Relaxed structures from a DFT study of interstitial O at the coincidence interface of tetragonal MoSi2(110) with Ta-terminated WC-type TaN(0001)

They can include metastable forms and reference structures, such as a clean host or a free molecule. Learned potentials proposed many of the starting structures, and made any amorphous part.

A slab (Mo24N27OSi48Ta36), relaxed in r2SCAN with the first 30 atoms held:
136
Lattice="9.0347 0 0 4.4959 7.8367 0 0 0 35.28" pbc="T T F"
N 6.079 0.051 13.647
N 7.564 2.652 13.641
N 10.568 2.676 13.634
N 3.025 5.264 13.631
N 9.002 5.301 13.569
N 3.051 0.059 13.673
N 9.061 0.054 13.688
N 4.552 2.669 13.652
N 6.036 5.262 13.674
Ta 7.537 4.374 15.035
Ta 10.449 4.485 14.988
Ta 9.072 7.039 15.046
Ta 9.118 1.787 15.095
Ta 3.07 1.867 15.096
Ta 4.491 4.326 15.123
Ta 12.073 6.965 15.097
Ta 6.097 1.79 15.19
Ta 6.049 6.993 15.201
Si 8.618 5.545 17.257
Si 1.763 1.58 17.391
Si 4.114 2.877 17.381
Si 8.509 3.006 17.367
Si 4.082 5.661 17.393
Si 10.723 6.897 17.359
Mo 4.014 0.326 17.503
Mo 8.524 0.362 17.492
Mo 10.94 4.186 17.479
Mo 6.291 4.3 17.481
Si 6.278 1.62 17.712
Si 6.337 6.859 17.71
O 0.034 0.054 5.359
Ta 3.064 1.81 6.522
Ta 6.024 1.81 6.522
Ta 9.061 1.779 6.482
Ta 4.537 4.378 6.522
Ta 7.546 4.407 6.505
Ta 10.561 4.406 6.503
Ta 6.021 7.028 6.485
Ta 9.046 7.022 6.506
Ta 12.071 7.027 6.483
N 3.041 0.045 7.971
N 6.054 0.046 7.969
N 0.031 0.053 7.979
N 4.541 2.665 7.976
N 7.558 2.669 7.969
N 10.557 2.669 7.967
N 6.045 5.283 7.971
N 9.05 5.279 7.963
N 12.056 5.282 7.968
Ta 3.033 1.792 9.364
Ta 6.053 1.792 9.366
Ta 9.06 1.798 9.361
Ta 4.536 4.412 9.365
Ta 7.546 4.407 9.354
Ta 10.557 4.407 9.35
Ta 6.036 7.018 9.369
Ta 9.045 7.019 9.355
Ta 12.054 7.018 9.362
N 0.035 0.05 10.808
N 3.034 0.053 10.807
N 6.057 0.058 10.803
N 1.528 2.661 10.796
N 4.545 2.662 10.811
N 7.55 2.658 10.801
N 3.031 5.28 10.796
N 6.034 5.285 10.806
N 9.047 5.28 10.784
Ta 3.037 1.793 12.238
Ta 6.055 1.791 12.248
Ta 9.066 1.792 12.231
Ta 4.535 4.407 12.24
Ta 7.539 4.409 12.209
Ta 10.551 4.409 12.199
Ta 9.04 7.026 12.212
Ta 12.062 7.015 12.232
Ta 6.033 7.02 12.259
Si 0.651 0.995 19.723
Mo 2.92 2.288 19.727
Mo 7.445 2.316 19.733
Si 5.174 3.614 19.723
Si 9.711 3.608 19.678
Si 2.912 4.903 19.703
Si 7.433 4.912 19.716
Mo 5.151 6.217 19.746
Mo 9.69 6.207 19.702
Si 11.933 7.523 19.727
Si 5.149 0.975 19.79
Si 7.442 7.532 19.792
Mo 4.052 0.335 22.001
Mo 8.563 0.342 21.988
Si 1.797 1.658 21.989
Si 6.321 1.658 22.009
Si 4.028 2.949 21.991
Si 8.558 2.952 22.006
Mo 6.301 4.261 21.986
Mo 10.815 4.26 21.98
Si 4.039 5.568 22.012
Si 8.569 5.565 21.992
Si 6.274 6.863 22.012
Si 10.796 6.857 21.987
Mo 2.915 2.299 24.246
Mo 9.679 6.217 24.248
Si 0.65 0.989 24.261
Si 5.17 0.988 24.27
Mo 7.433 2.301 24.25
Si 5.178 3.611 24.261
Si 9.698 3.611 24.261
Si 2.896 4.904 24.262
Si 7.416 4.907 24.262
Mo 5.16 6.217 24.252
Si 7.424 7.527 24.27
Si 11.942 7.529 24.261
Mo 4.047 0.34 26.5
Mo 8.565 0.34 26.498
Si 1.802 1.656 26.543
Si 6.32 1.656 26.545
Si 4.023 2.942 26.544
Si 8.541 2.943 26.545
Mo 6.295 4.258 26.498
Mo 10.813 4.258 26.498
Si 4.048 5.574 26.545
Si 8.567 5.574 26.543
Si 6.271 6.86 26.547
Si 10.788 6.86 26.544
Mo 2.912 2.299 28.693
Mo 7.429 2.299 28.694
Mo 5.159 6.217 28.694
Mo 9.677 6.217 28.693
Si 0.629 0.976 28.778
Si 5.146 0.976 28.78
Si 5.196 3.621 28.778
Si 9.713 3.622 28.78
Si 2.876 4.894 28.779
Si 7.394 4.894 28.778
Si 7.444 7.54 28.781
Si 11.961 7.54 28.778

A slab (Mo24N27OSi48Ta36), relaxed in r2SCAN with the first 30 atoms held:
136
Lattice="9.0347 0 0 4.4959 7.8367 0 0 0 35.28" pbc="T T F"
N 6.079 0.051 13.647
N 7.564 2.652 13.641
N 10.568 2.676 13.634
N 3.025 5.264 13.631
N 9.002 5.301 13.569
N 3.051 0.059 13.673
N 9.061 0.054 13.688
N 4.552 2.669 13.652
N 6.036 5.262 13.674
Ta 7.537 4.374 15.035
Ta 10.449 4.485 14.988
Ta 9.072 7.039 15.046
Ta 9.118 1.787 15.095
Ta 3.07 1.867 15.096
Ta 4.491 4.326 15.123
Ta 12.073 6.965 15.097
Ta 6.097 1.79 15.19
Ta 6.049 6.993 15.201
Si 8.618 5.545 17.257
Si 1.763 1.58 17.391
Si 4.114 2.877 17.381
Si 8.509 3.006 17.367
Si 4.082 5.661 17.393
Si 10.723 6.897 17.359
Mo 4.014 0.326 17.503
Mo 8.524 0.362 17.492
Mo 10.94 4.186 17.479
Mo 6.291 4.3 17.481
Si 6.278 1.62 17.712
Si 6.337 6.859 17.71
O 7.806 0.781 5.552
Ta 3.029 1.796 6.507
Ta 5.97 1.842 6.459
Ta 9.095 1.966 6.473
Ta 4.531 4.415 6.507
Ta 10.524 4.429 6.51
Ta 7.528 4.462 6.534
Ta 11.931 6.907 6.474
Ta 6.082 6.993 6.515
Ta 8.99 7.011 6.535
N 0.055 0.038 7.972
N 6.038 0.037 7.963
N 3.035 0.054 7.986
N 1.539 2.667 7.976
N 4.55 2.661 7.955
N 7.558 2.688 7.961
N 3.032 5.269 7.976
N 6.034 5.284 7.985
N 9.043 5.283 7.984
Ta 6.052 1.793 9.348
Ta 9.061 1.788 9.347
Ta 12.063 7.021 9.348
Ta 3.038 1.795 9.366
Ta 4.536 4.406 9.366
Ta 7.544 4.409 9.369
Ta 10.562 4.405 9.36
Ta 6.025 7.024 9.373
Ta 9.043 7.021 9.37
N 0.032 0.052 10.799
N 3.033 0.056 10.81
N 6.059 0.062 10.795
N 1.529 2.66 10.794
N 4.548 2.661 10.803
N 7.547 2.655 10.794
N 3.032 5.28 10.794
N 6.031 5.285 10.81
N 9.047 5.28 10.789
Ta 3.037 1.793 12.239
Ta 6.056 1.791 12.244
Ta 9.065 1.793 12.228
Ta 4.535 4.407 12.241
Ta 7.538 4.408 12.213
Ta 10.551 4.409 12.203
Ta 9.04 7.027 12.216
Ta 12.061 7.016 12.229
Ta 6.033 7.02 12.262
Si 0.653 0.996 19.723
Mo 2.923 2.289 19.727
Mo 7.448 2.316 19.733
Si 5.176 3.615 19.724
Si 9.713 3.608 19.679
Si 2.914 4.904 19.702
Si 7.436 4.913 19.716
Mo 5.154 6.218 19.746
Mo 9.693 6.207 19.702
Si 11.936 7.524 19.728
Si 5.152 0.976 19.79
Si 7.445 7.533 19.792
Mo 4.057 0.336 22.002
Mo 8.569 0.343 21.988
Si 1.802 1.658 21.99
Si 6.327 1.658 22.009
Si 4.034 2.949 21.991
Si 8.564 2.952 22.006
Mo 6.306 4.261 21.986
Mo 10.821 4.26 21.98
Si 4.044 5.568 22.012
Si 8.575 5.566 21.993
Si 6.279 6.863 22.012
Si 10.802 6.857 21.988
Mo 2.922 2.299 24.247
Mo 9.687 6.218 24.249
Si 0.658 0.989 24.262
Si 5.177 0.989 24.27
Mo 7.44 2.301 24.251
Si 5.186 3.612 24.262
Si 9.705 3.612 24.262
Si 2.903 4.905 24.262
Si 7.423 4.907 24.261
Mo 5.168 6.218 24.252
Si 7.432 7.528 24.271
Si 11.95 7.529 24.262
Mo 4.057 0.341 26.5
Mo 8.574 0.341 26.499
Si 1.811 1.657 26.545
Si 6.33 1.657 26.546
Si 4.033 2.943 26.544
Si 8.551 2.944 26.545
Mo 6.305 4.259 26.499
Mo 10.822 4.259 26.499
Si 4.058 5.575 26.545
Si 8.577 5.575 26.545
Si 6.28 6.861 26.547
Si 10.798 6.861 26.545
Mo 2.922 2.3 28.694
Mo 7.44 2.3 28.694
Mo 5.17 6.218 28.695
Mo 9.688 6.218 28.694
Si 0.639 0.977 28.779
Si 5.156 0.978 28.781
Si 5.206 3.623 28.779
Si 9.723 3.623 28.78
Si 2.886 4.896 28.78
Si 7.404 4.896 28.779
Si 7.454 7.541 28.782
Si 11.971 7.541 28.779

A slab (Mo24N27OSi48Ta36), relaxed in r2SCAN with the first 30 atoms held:
136
Lattice="9.0347 0 0 4.4959 7.8367 0 0 0 35.28" pbc="T T F"
N 6.079 0.051 13.647
N 7.564 2.652 13.641
N 10.568 2.676 13.634
N 3.025 5.264 13.631
N 9.002 5.301 13.569
N 3.051 0.059 13.673
N 9.061 0.054 13.688
N 4.552 2.669 13.652
N 6.036 5.262 13.674
Ta 7.537 4.374 15.035
Ta 10.449 4.485 14.988
Ta 9.072 7.039 15.046
Ta 9.118 1.787 15.095
Ta 3.07 1.867 15.096
Ta 4.491 4.326 15.123
Ta 12.073 6.965 15.097
Ta 6.097 1.79 15.19
Ta 6.049 6.993 15.201
Si 8.618 5.545 17.257
Si 1.763 1.58 17.391
Si 4.114 2.877 17.381
Si 8.509 3.006 17.367
Si 4.082 5.661 17.393
Si 10.723 6.897 17.359
Mo 4.014 0.326 17.503
Mo 8.524 0.362 17.492
Mo 10.94 4.186 17.479
Mo 6.291 4.3 17.481
Si 6.278 1.62 17.712
Si 6.337 6.859 17.71
Ta 3.038 1.795 6.507
Ta 6.049 1.796 6.507
Ta 9.061 1.794 6.506
Ta 4.537 4.408 6.507
Ta 7.546 4.408 6.503
Ta 10.56 4.407 6.5
Ta 6.034 7.02 6.509
Ta 9.046 7.021 6.503
Ta 12.059 7.02 6.506
N 0.031 0.053 7.975
N 3.039 0.054 7.974
N 6.055 0.055 7.971
N 1.529 2.664 7.97
N 4.541 2.666 7.975
N 7.552 2.664 7.971
N 3.03 5.279 7.97
N 6.037 5.28 7.973
N 9.05 5.279 7.965
Ta 10.559 4.407 9.349
Ta 3.037 1.795 9.363
Ta 6.049 1.794 9.364
Ta 9.06 1.793 9.361
Ta 4.536 4.407 9.363
Ta 7.545 4.407 9.353
Ta 6.033 7.02 9.369
Ta 9.045 7.021 9.354
Ta 12.058 7.02 9.361
N 0.035 0.051 10.81
N 3.035 0.054 10.807
N 6.056 0.059 10.803
N 1.53 2.661 10.796
N 4.545 2.662 10.811
N 7.548 2.659 10.801
N 3.031 5.279 10.796
N 6.034 5.284 10.806
N 9.047 5.28 10.782
Ta 3.037 1.793 12.238
Ta 6.056 1.791 12.248
Ta 9.066 1.792 12.231
Ta 4.535 4.407 12.24
Ta 7.538 4.409 12.208
Ta 10.551 4.409 12.199
Ta 9.04 7.026 12.212
Ta 12.061 7.015 12.232
Ta 6.034 7.02 12.259
Si 0.652 0.996 19.722
Mo 2.922 2.289 19.729
Mo 7.446 2.318 19.733
Si 5.176 3.616 19.722
Si 9.712 3.609 19.679
Si 2.913 4.904 19.702
Si 7.435 4.913 19.715
Mo 5.153 6.217 19.747
Mo 9.692 6.208 19.704
Si 11.935 7.525 19.727
Si 5.15 0.976 19.79
Si 7.444 7.533 19.792
Mo 4.055 0.337 22.004
Mo 8.566 0.344 21.985
Si 1.799 1.659 21.989
Si 6.325 1.659 22.009
Si 4.031 2.95 21.988
Si 8.561 2.952 22.006
Mo 6.304 4.262 21.989
Mo 10.819 4.261 21.983
Si 4.042 5.57 22.012
Si 8.573 5.567 21.989
Si 6.276 6.864 22.012
Si 10.8 6.859 21.987
Mo 2.916 2.299 24.249
Si 0.649 0.988 24.259
Si 5.174 0.992 24.272
Mo 7.442 2.293 24.251
Si 5.182 3.614 24.257
Si 9.701 3.614 24.264
Si 2.901 4.906 24.265
Si 7.419 4.909 24.257
Mo 5.159 6.229 24.251
Mo 9.686 6.221 24.251
Si 7.428 7.528 24.273
Si 11.952 7.534 24.258
Mo 4.052 0.343 26.511
Mo 8.567 0.347 26.546
Si 1.811 1.663 26.517
Si 4.024 2.943 26.537
Mo 6.298 4.266 26.467
Mo 10.818 4.261 26.509
Si 8.577 5.579 26.537
Si 10.788 6.862 26.518
Si 6.317 1.673 26.551
Si 8.538 2.96 26.55
Si 4.06 5.569 26.553
Si 6.279 6.854 26.555
Mo 2.899 2.286 28.694
Mo 7.411 2.344 28.698
Si 5.183 3.6 28.721
Si 7.43 4.902 28.721
Mo 5.208 6.146 28.7
Mo 9.706 6.229 28.694
Si 0.69 1.006 28.761
Si 5.15 0.989 28.802
Si 9.711 3.631 28.801
Si 2.898 4.877 28.804
Si 7.459 7.519 28.805
Si 11.916 7.508 28.76
O 8.459 0.537 29.924

A slab (Mo24N27OSi48Ta36), relaxed in r2SCAN with the first 30 atoms held:
136
Lattice="9.0347 0 0 4.4959 7.8367 0 0 0 35.28" pbc="T T F"
N 6.079 0.051 13.647
N 7.564 2.652 13.641
N 10.568 2.676 13.634
N 3.025 5.264 13.631
N 9.002 5.301 13.569
N 3.051 0.059 13.673
N 9.061 0.054 13.688
N 4.552 2.669 13.652
N 6.036 5.262 13.674
Ta 7.537 4.374 15.035
Ta 10.449 4.485 14.988
Ta 9.072 7.039 15.046
Ta 9.118 1.787 15.095
Ta 3.07 1.867 15.096
Ta 4.491 4.326 15.123
Ta 12.073 6.965 15.097
Ta 6.097 1.79 15.19
Ta 6.049 6.993 15.201
Si 8.618 5.545 17.257
Si 1.763 1.58 17.391
Si 4.114 2.877 17.381
Si 8.509 3.006 17.367
Si 4.082 5.661 17.393
Si 10.723 6.897 17.359
Mo 4.014 0.326 17.503
Mo 8.524 0.362 17.492
Mo 10.94 4.186 17.479
Mo 6.291 4.3 17.481
Si 6.278 1.62 17.712
Si 6.337 6.859 17.71
Ta 3.038 1.795 6.508
Ta 6.049 1.796 6.507
Ta 9.061 1.794 6.506
Ta 4.537 4.408 6.508
Ta 7.546 4.408 6.503
Ta 10.56 4.407 6.5
Ta 6.034 7.02 6.509
Ta 9.046 7.021 6.503
Ta 12.059 7.021 6.506
N 0.031 0.053 7.975
N 3.039 0.054 7.974
N 6.055 0.055 7.972
N 1.529 2.664 7.97
N 4.541 2.666 7.975
N 7.552 2.664 7.971
N 3.03 5.279 7.97
N 6.037 5.28 7.973
N 9.05 5.279 7.965
Ta 10.559 4.407 9.349
Ta 3.037 1.795 9.363
Ta 6.049 1.794 9.364
Ta 9.06 1.794 9.361
Ta 4.536 4.407 9.363
Ta 7.545 4.407 9.353
Ta 6.033 7.02 9.369
Ta 9.045 7.021 9.354
Ta 12.058 7.02 9.361
N 0.035 0.051 10.811
N 3.035 0.054 10.807
N 6.056 0.059 10.803
N 1.53 2.661 10.796
N 4.545 2.662 10.812
N 7.548 2.659 10.801
N 3.031 5.279 10.796
N 6.034 5.284 10.806
N 9.046 5.28 10.782
Ta 3.037 1.793 12.238
Ta 6.055 1.792 12.248
Ta 9.066 1.792 12.231
Ta 4.535 4.407 12.24
Ta 7.538 4.409 12.209
Ta 10.551 4.409 12.199
Ta 9.04 7.026 12.212
Ta 12.061 7.015 12.232
Ta 6.034 7.02 12.259
Si 0.653 0.995 19.722
Mo 2.922 2.289 19.729
Mo 7.446 2.315 19.734
Si 5.176 3.615 19.723
Si 9.712 3.608 19.678
Si 2.914 4.903 19.701
Si 7.435 4.912 19.715
Mo 5.153 6.218 19.748
Mo 9.692 6.206 19.704
Si 11.935 7.524 19.727
Si 5.15 0.975 19.79
Si 7.444 7.533 19.791
Mo 4.054 0.335 22.003
Mo 8.567 0.342 21.991
Si 1.802 1.658 21.989
Si 6.325 1.658 22.008
Si 4.032 2.948 21.991
Si 8.56 2.951 22.005
Mo 6.305 4.26 21.988
Mo 10.819 4.259 21.983
Si 4.044 5.567 22.011
Si 8.572 5.565 21.991
Si 6.279 6.862 22.01
Si 10.798 6.856 21.987
Si 0.655 0.988 24.256
Si 5.173 0.986 24.268
Mo 2.925 2.293 24.251
Mo 7.432 2.304 24.255
Si 5.185 3.612 24.259
Si 9.703 3.611 24.256
Si 2.9 4.903 24.257
Si 7.419 4.906 24.267
Mo 5.168 6.212 24.255
Mo 9.681 6.221 24.251
Si 7.431 7.527 24.276
Si 11.947 7.529 24.256
Mo 4.04 0.331 26.53
Mo 8.569 0.336 26.484
Si 1.801 1.668 26.534
Si 4.035 2.949 26.549
Si 8.552 2.929 26.536
Mo 6.312 4.264 26.528
Mo 10.818 4.26 26.484
Si 4.051 5.572 26.531
Si 8.584 5.568 26.549
Si 10.795 6.86 26.532
Si 6.318 1.647 26.55
Si 6.264 6.864 26.552
Mo 2.922 2.331 28.687
Mo 7.429 2.264 28.688
Si 7.49 4.689 28.747
Si 2.89 4.93 28.741
Mo 5.127 6.237 28.701
Mo 9.72 6.194 28.701
Si 11.957 7.502 28.741
Si 0.605 0.989 28.788
Si 5.151 0.984 28.843
Si 5.201 3.61 28.841
Si 9.746 3.605 28.788
Si 7.357 7.743 28.751
O 7.427 6.214 29.613

A slab (Mo24N27OSi48Ta36), relaxed in r2SCAN with the first 30 atoms held:
136
Lattice="9.0347 0 0 4.4959 7.8367 0 0 0 35.28" pbc="T T F"
N 6.079 0.051 13.647
N 7.564 2.652 13.641
N 10.568 2.676 13.634
N 3.025 5.264 13.631
N 9.002 5.301 13.569
N 3.051 0.059 13.673
N 9.061 0.054 13.688
N 4.552 2.669 13.652
N 6.036 5.262 13.674
Ta 7.537 4.374 15.035
Ta 10.449 4.485 14.988
Ta 9.072 7.039 15.046
Ta 9.118 1.787 15.095
Ta 3.07 1.867 15.096
Ta 4.491 4.326 15.123
Ta 12.073 6.965 15.097
Ta 6.097 1.79 15.19
Ta 6.049 6.993 15.201
Si 8.618 5.545 17.257
Si 1.763 1.58 17.391
Si 4.114 2.877 17.381
Si 8.509 3.006 17.367
Si 4.082 5.661 17.393
Si 10.723 6.897 17.359
Mo 4.014 0.326 17.503
Mo 8.524 0.362 17.492
Mo 10.94 4.186 17.479
Mo 6.291 4.3 17.481
Si 6.278 1.62 17.712
Si 6.337 6.859 17.71
Ta 3.038 1.795 6.507
Ta 6.049 1.796 6.507
Ta 9.061 1.794 6.506
Ta 4.537 4.408 6.507
Ta 7.546 4.408 6.503
Ta 10.56 4.407 6.5
Ta 6.034 7.02 6.509
Ta 9.046 7.021 6.503
Ta 12.059 7.02 6.506
N 0.031 0.053 7.975
N 3.039 0.054 7.974
N 6.055 0.055 7.971
N 1.529 2.664 7.97
N 4.541 2.666 7.975
N 7.552 2.664 7.971
N 3.03 5.279 7.97
N 6.037 5.28 7.973
N 9.05 5.279 7.965
Ta 10.559 4.407 9.349
Ta 3.037 1.795 9.363
Ta 6.049 1.794 9.364
Ta 9.06 1.793 9.361
Ta 4.536 4.407 9.363
Ta 7.545 4.407 9.353
Ta 6.033 7.02 9.369
Ta 9.045 7.021 9.354
Ta 12.058 7.02 9.361
N 0.035 0.051 10.81
N 3.035 0.054 10.807
N 6.056 0.059 10.803
N 1.53 2.661 10.796
N 4.545 2.662 10.811
N 7.548 2.659 10.801
N 3.031 5.279 10.796
N 6.034 5.284 10.806
N 9.046 5.28 10.782
Ta 3.037 1.793 12.238
Ta 6.056 1.791 12.248
Ta 9.066 1.792 12.231
Ta 4.535 4.407 12.24
Ta 7.538 4.409 12.208
Ta 10.551 4.409 12.199
Ta 9.04 7.026 12.212
Ta 12.061 7.015 12.232
Ta 6.034 7.02 12.259
Si 0.652 0.995 19.722
Mo 2.922 2.288 19.729
Mo 7.446 2.316 19.734
Si 5.176 3.614 19.722
Si 9.712 3.608 19.678
Si 2.914 4.903 19.701
Si 7.435 4.912 19.715
Mo 5.154 6.217 19.748
Mo 9.692 6.207 19.705
Si 11.935 7.524 19.728
Si 5.15 0.975 19.79
Si 7.444 7.532 19.791
Mo 4.054 0.334 22.003
Mo 8.568 0.342 21.99
Si 1.8 1.656 21.988
Si 6.325 1.656 22.008
Si 4.031 2.947 21.991
Si 8.561 2.95 22.005
Mo 6.305 4.26 21.989
Mo 10.819 4.259 21.983
Si 4.044 5.568 22.011
Si 8.574 5.566 21.992
Si 6.278 6.863 22.011
Si 10.799 6.857 21.987
Mo 2.921 2.293 24.25
Si 0.654 0.987 24.267
Si 5.172 0.987 24.268
Mo 7.439 2.292 24.255
Si 5.184 3.61 24.257
Si 9.703 3.611 24.256
Si 2.899 4.904 24.258
Si 7.42 4.905 24.256
Mo 5.163 6.221 24.255
Mo 9.683 6.224 24.253
Si 7.43 7.528 24.276
Si 11.95 7.528 24.259
Mo 4.041 0.332 26.53
Mo 8.583 0.346 26.529
Si 1.809 1.668 26.55
Si 4.031 2.943 26.532
Si 8.539 2.954 26.536
Mo 6.299 4.259 26.484
Mo 10.821 4.256 26.484
Si 4.053 5.571 26.532
Si 8.582 5.561 26.535
Si 10.805 6.862 26.549
Si 6.316 1.653 26.551
Si 6.275 6.847 26.552
Si 9.536 1.156 28.75
Mo 2.918 2.341 28.7
Mo 7.403 2.311 28.688
Si 5.166 3.632 28.741
Si 2.92 4.883 28.742
Mo 5.167 6.173 28.701
Mo 9.717 6.204 28.688
Si 5.16 0.971 28.844
Si 9.72 3.652 28.789
Si 7.399 4.863 28.788
Si 7.583 7.359 28.752
Si 11.96 7.544 28.842
O 1.795 0.339 29.612

A slab (Mo24N27OSi48Ta36), relaxed in r2SCAN with the first 30 atoms held:
136
Lattice="9.0347 0 0 4.4959 7.8367 0 0 0 35.28" pbc="T T F"
N 6.079 0.051 13.647
N 7.564 2.652 13.641
N 10.568 2.676 13.634
N 3.025 5.264 13.631
N 9.002 5.301 13.569
N 3.051 0.059 13.673
N 9.061 0.054 13.688
N 4.552 2.669 13.652
N 6.036 5.262 13.674
Ta 7.537 4.374 15.035
Ta 10.449 4.485 14.988
Ta 9.072 7.039 15.046
Ta 9.118 1.787 15.095
Ta 3.07 1.867 15.096
Ta 4.491 4.326 15.123
Ta 12.073 6.965 15.097
Ta 6.097 1.79 15.19
Ta 6.049 6.993 15.201
Si 8.618 5.545 17.257
Si 1.763 1.58 17.391
Si 4.114 2.877 17.381
Si 8.509 3.006 17.367
Si 4.082 5.661 17.393
Si 10.723 6.897 17.359
Mo 4.014 0.326 17.503
Mo 8.524 0.362 17.492
Mo 10.94 4.186 17.479
Mo 6.291 4.3 17.481
Si 6.278 1.62 17.712
Si 6.337 6.859 17.71
Ta 3.038 1.795 6.507
Ta 6.049 1.796 6.507
Ta 9.061 1.794 6.506
Ta 4.537 4.408 6.507
Ta 7.546 4.408 6.503
Ta 10.56 4.407 6.5
Ta 6.034 7.02 6.509
Ta 9.046 7.021 6.503
Ta 12.059 7.02 6.506
N 0.031 0.053 7.975
N 3.039 0.054 7.974
N 6.055 0.055 7.971
N 1.529 2.664 7.97
N 4.541 2.666 7.975
N 7.552 2.664 7.971
N 3.03 5.279 7.97
N 6.037 5.28 7.973
N 9.05 5.279 7.965
Ta 10.559 4.407 9.349
Ta 3.037 1.795 9.363
Ta 6.049 1.794 9.364
Ta 9.06 1.793 9.361
Ta 4.536 4.407 9.363
Ta 7.545 4.407 9.353
Ta 6.033 7.02 9.369
Ta 9.045 7.021 9.354
Ta 12.058 7.02 9.361
N 0.035 0.051 10.81
N 3.035 0.054 10.807
N 6.056 0.059 10.803
N 1.53 2.661 10.796
N 4.545 2.662 10.811
N 7.548 2.659 10.801
N 3.031 5.279 10.796
N 6.034 5.284 10.806
N 9.046 5.28 10.782
Ta 3.037 1.793 12.238
Ta 6.055 1.791 12.248
Ta 9.066 1.792 12.231
Ta 4.535 4.407 12.24
Ta 7.538 4.409 12.208
Ta 10.551 4.409 12.199
Ta 9.04 7.026 12.212
Ta 12.061 7.015 12.232
Ta 6.034 7.02 12.259
Si 0.653 0.996 19.722
Mo 2.923 2.289 19.729
Mo 7.447 2.315 19.734
Si 5.177 3.615 19.723
Si 9.713 3.608 19.678
Si 2.914 4.904 19.701
Si 7.436 4.912 19.716
Mo 5.154 6.218 19.748
Mo 9.693 6.207 19.705
Si 11.936 7.524 19.727
Si 5.151 0.975 19.789
Si 7.445 7.533 19.792
Mo 4.058 0.336 22.003
Mo 8.568 0.342 21.991
Si 1.803 1.658 21.989
Si 6.326 1.658 22.008
Si 4.035 2.949 21.99
Si 8.562 2.951 22.005
Mo 6.305 4.26 21.988
Mo 10.821 4.26 21.983
Si 4.046 5.568 22.011
Si 8.575 5.566 21.992
Si 6.28 6.862 22.011
Si 10.8 6.857 21.987
Mo 2.925 2.295 24.25
Si 0.657 0.988 24.257
Si 5.175 0.989 24.275
Mo 7.437 2.305 24.253
Si 5.187 3.611 24.267
Si 9.705 3.613 24.257
Si 2.902 4.905 24.257
Si 7.421 4.905 24.259
Mo 5.173 6.212 24.256
Mo 9.681 6.222 24.253
Si 7.433 7.53 24.269
Si 11.95 7.529 24.256
Mo 4.069 0.348 26.53
Mo 8.574 0.344 26.484
Si 1.809 1.656 26.531
Si 4.02 2.948 26.549
Si 8.553 2.944 26.532
Mo 6.292 4.251 26.529
Mo 10.821 4.255 26.484
Si 4.052 5.588 26.536
Si 8.569 5.567 26.549
Si 10.803 6.848 26.535
Si 6.341 1.652 26.552
Si 6.286 6.869 26.551
Si 0.647 1.015 28.741
Mo 2.885 2.322 28.7
Mo 7.476 2.278 28.701
Si 9.714 3.585 28.742
Si 5.115 3.827 28.75
Mo 9.681 6.183 28.688
Mo 5.175 6.253 28.688
Si 5.246 0.772 28.751
Si 2.858 4.91 28.789
Si 7.403 4.904 28.842
Si 7.454 7.531 28.844
Si 11.998 7.526 28.788
O 5.18 2.3 29.613
